Relaxed crystal structures

Hf2TiIr5B2 (P4/mbm), relaxed in PBE:
{"group": "P4/mbm", "cell": {"a": 9.172, "c": 3.349}, "sites": [["Ti", "2a", 0, 0, 0], ["Hf", "4g", 0.3232, 0.8232, 0], ["Ir", "2c", 0, 0.5, 0.5], ["Ir", "8j", 0.2158, 0.0718, 0.5], ["B", "4g", 0.1206, 0.6206, 0]]}

IrZnB (Fdd2), relaxed in PBE:
{"group": "Fdd2", "cell": {"a": 8.97, "b": 10.118, "c": 6.686}, "sites": [["Ir", "16b", -0.0087, 0.3578, 0], ["B", "16b", 0.322, 0.0178, 0.0241], ["Zn", "16b", 0.0811, 0.1101, 0.0912]]}

Ir9In5B4 (P-62m), relaxed in PBE:
{"group": "P-62m", "cell": {"a": 5.633, "c": 10.41}, "sites": [["Ir", "3f", 0.4794, 0, 0], ["Ir", "6i", 0.4773, 0, 0.2741], ["B", "4h", "1/3", "2/3", 0.1461], ["In", "2d", "1/3", "2/3", 0.5], ["In", "1a", 0, 0, 0], ["In", "2e", 0, 0, 0.3454]]}

Ir2PbB2 (Fddd), relaxed in PBE:
{"group": "Fddd", "origin": 1, "cell": {"a": 6.292, "b": 9.334, "c": 10.474}, "sites": [["Pb", "8a", 0, 0, 0], ["Ir", "16g", 0, 0, 0.3656], ["B", "16f", 0, 0.3254, 0]]}

Ir2SnB2 (Fddd), relaxed in PBE:
{"group": "Fddd", "origin": 1, "cell": {"a": 6.098, "b": 9.031, "c": 10.884}, "sites": [["Sn", "8a", 0, 0, 0], ["Ir", "16g", 0, 0, 0.3665], ["B", "16f", 0, 0.3233, 0]]}

Ir5Cd2ZnB2 (P4/mbm), relaxed in PBE:
{"group": "P4/mbm", "cell": {"a": 9.688, "c": 2.93}, "sites": [["Zn", "2a", 0, 0, 0], ["Cd", "4g", 0.3216, 0.8216, 0], ["Ir", "2c", 0, 0.5, 0.5], ["Ir", "8j", 0.2187, 0.0681, 0.5], ["B", "4g", 0.1259, 0.6259, 0]]}

Ir9Sn5B4 (P-62m), relaxed in PBE:
{"group": "P-62m", "cell": {"a": 5.644, "c": 10.324}, "sites": [["Ir", "3f", 0.4632, 0, 0], ["Ir", "6i", 0.4645, 0, 0.2806], ["B", "4h", "1/3", "2/3", 0.1484], ["Sn", "2d", "1/3", "2/3", 0.5], ["Sn", "1a", 0, 0, 0], ["Sn", "2e", 0, 0, 0.3523]]}

NiIrB (Fdd2), relaxed in PBE:
{"group": "Fdd2", "cell": {"a": 8.453, "b": 9.798, "c": 6.568}, "sites": [["Ir", "16b", -0.0275, 0.3647, 0], ["B", "16b", 0.298, 0.0281, 0.0344], ["Ni", "16b", 0.0755, 0.1147, 0.074]]}
